Relaxed structures from a DFT study of gaseous ZrClI; name: chloroiodozirconium

They can include metastable forms and fragments. An ion may have rearranged or come apart. Learned potentials proposed many of the starting structures.

The neutral form of ZrClI (1 Cl, 1 I and 1 Zr atoms, triplet), relaxed in ωB97X-D3(BJ):
3
pbc="F F F"
Zr 0.109 0.404 0.203
Cl -2.043 0.397 1.147
I 1.934 -0.801 -1.35

The cation of ZrClI (1 Cl, 1 I and 1 Zr atoms, charge +1, doublet), relaxed in ωB97X-D3(BJ):
3
pbc="F F F"
Zr 0.3 0.795 0.325
Cl -1.774 0.114 0.873
I 1.474 -0.909 -1.198

The anion of ZrClI (1 Cl, 1 I and 1 Zr atoms, charge -1, doublet), relaxed in ωB97X-D3(BJ):
3
pbc="F F F"
Zr -0.091 0.022 0.067
Cl -2.096 0.557 1.283
I 2.187 -0.579 -1.35
